Relaxed structures from a DFT study of Cu on Si's site in SiC (P63mc); 4H polytype, on the hexagonal site of Si

They can include metastable forms, forms that only their symmetry keeps from distorting, and reference structures, such as a clean host or a free molecule. Many lattices were held, and may come from another functional. Learned potentials proposed many of the starting structures, and made any amorphous part.

A supercell with the defect (80 C, 1 Cu and 79 Si atoms, charge -2, net moment 1 μB), relaxed in HSE06:
160
Lattice="-6.1558 10.6622 0 7.6948 -2.6655 -10.0772 -12.3116 -5.3311 0" pbc="T T T"
Si 0.023 -5.322 -10.075
Si -3.1 5.346 -10.07
C -6.158 -5.329 -8.187
C -3.082 -5.334 -8.191
C -7.696 -2.664 -8.191
C -4.616 -2.664 -8.192
C -1.535 -2.665 -8.195
C 1.541 -2.651 -8.168
C 4.617 -2.664 -8.187
C -9.233 -0.001 -8.189
C -6.155 0.003 -8.192
C -3.075 0.002 -8.192
C 0.001 0 -8.19
C 3.077 -0.002 -8.194
C -10.774 2.666 -8.187
C -7.701 2.666 -8.193
C -4.614 2.67 -8.195
C -1.537 2.666 -8.187
C 1.536 2.667 -8.195
C -6.174 5.32 -8.164
C -3.059 5.323 -8.162
C 0.003 5.33 -8.185
Si -4.619 -6.217 -7.556
Si -3.073 -3.556 -7.563
Si 0.003 -3.558 -7.559
Si -7.693 -0.889 -7.551
Si -4.616 -0.887 -7.557
Si -1.538 -0.892 -7.561
Si 1.539 -0.889 -7.551
Si 4.614 -0.888 -7.557
Si -9.234 1.776 -7.557
Si -6.156 1.786 -7.567
Si -3.081 1.78 -7.561
Si -0.002 1.774 -7.56
Si 3.072 1.773 -7.563
Si -4.618 4.448 -7.558
Si 1.54 4.441 -7.557
Si -3.081 7.106 -7.556
Si -0.003 7.108 -7.558
Si -6.157 -3.55 -7.548
Si -7.7 4.441 -7.549
Si -1.536 4.44 -7.547
C -7.697 -6.216 -5.661
C -9.248 -3.56 -5.688
C -3.072 -3.558 -5.682
C -6.159 -3.548 -5.661
C -10.773 -0.89 -5.662
C -7.696 -0.888 -5.667
C -4.614 -0.884 -5.674
C -1.54 -0.889 -5.665
C 1.536 -0.886 -5.656
C -12.313 1.777 -5.66
C -9.237 1.776 -5.662
C -6.159 1.791 -5.688
C -3.081 1.779 -5.664
C -0.006 1.776 -5.664
C -10.778 4.445 -5.661
C -7.704 4.44 -5.654
C -4.616 4.445 -5.658
C -1.534 4.44 -5.651
C -6.156 7.108 -5.659
C -3.075 7.11 -5.656
Si -9.238 -5.323 -5.033
Si -6.158 -5.316 -5.031
Si -7.706 -2.666 -5.006
Si -4.613 -2.657 -5.022
Si -1.541 -2.668 -5.036
Si -12.307 -0.001 -5.034
Si -9.226 -0.005 -5.034
Si -6.152 0.006 -5.033
Si -3.083 -0.002 -5.037
Si -0.003 0 -5.037
Si -13.85 2.671 -5.036
Si -10.771 2.669 -5.037
Si -7.692 2.663 -5.038
Si -4.622 2.666 -5.037
Si -1.542 2.663 -5.035
Si 1.54 2.661 -5.036
Si -9.237 5.339 -5.036
Si -6.159 5.33 -5.04
Si -3.076 5.333 -5.038
Si -4.617 7.997 -5.038
C -7.829 -2.734 -3.198
C -4.504 -2.692 -3.198
C -3.07 0.004 -3.151
C -6.13 0.108 -3.213
C -9.246 -5.354 -3.145
C -10.806 -2.664 -3.148
C -12.31 0.002 -3.146
C -9.234 -0.005 -3.149
C -0.002 -0.001 -3.147
C -13.844 2.669 -3.147
C -10.773 2.667 -3.148
C -7.699 2.667 -3.148
C -4.606 2.682 -3.148
C -1.548 2.667 -3.146
C -12.315 5.342 -3.146
C -9.233 5.328 -3.147
C -6.156 5.328 -3.148
C -3.072 5.338 -3.146
C -7.669 8 -3.146
C -4.611 7.988 -3.147
Si -10.772 -4.441 -2.526
Si -7.711 -4.412 -2.529
Si -12.321 -1.779 -2.521
Si -9.226 -1.802 -2.53
Cu -6.159 -1.777 -2.521
Si -3.08 -1.781 -2.525
Si -13.845 0.895 -2.52
Si -10.762 0.886 -2.521
Si -7.668 0.864 -2.531
Si -4.627 0.879 -2.533
Si -1.544 0.887 -2.52
Si -6.154 3.547 -2.525
Si -15.391 3.551 -2.522
Si -12.308 3.57 -2.521
Si -9.231 3.556 -2.522
Si -3.081 3.56 -2.521
Si -7.696 6.225 -2.524
Si -4.617 6.216 -2.522
Si -10.776 6.257 -2.523
Si -6.147 8.883 -2.521
C -10.774 -4.443 -0.627
C -12.314 -1.777 -0.623
C -9.235 -1.782 -0.623
C -13.849 0.89 -0.624
C -10.769 0.889 -0.624
C -7.686 0.881 -0.628
C -4.617 0.884 -0.628
C -1.538 0.889 -0.621
C -15.389 3.552 -0.623
C -12.308 3.557 -0.624
C -9.23 3.553 -0.623
C -6.155 3.552 -0.625
C -3.078 3.555 -0.623
C -13.855 6.219 -0.623
C -10.769 6.225 -0.622
C -7.694 6.221 -0.625
C -4.617 6.218 -0.624
C -9.23 8.885 -0.621
C -6.152 8.885 -0.622
C -6.154 -1.788 -0.469
Si -10.766 -2.665 -0.006
Si -12.309 -0.001 -0.002
Si -9.223 -0.009 -0.013
Si -6.151 -0.04 0
Si -3.086 -0.006 -0.008
Si 0 0.001 -0.003
Si -13.848 2.668 -0.003
Si -10.771 2.666 -0.005
Si -7.692 2.651 -0.008
Si -4.62 2.652 -0.008
Si -1.54 2.665 -0.001
Si -15.386 5.336 -0.007
Si -12.312 5.344 -0.012
Si -9.24 5.335 -0.006
Si -6.16 5.328 -0.006
Si -3.077 5.33 -0.001
Si -7.701 7.999 -0.003
Si -4.616 7.996 -0.001
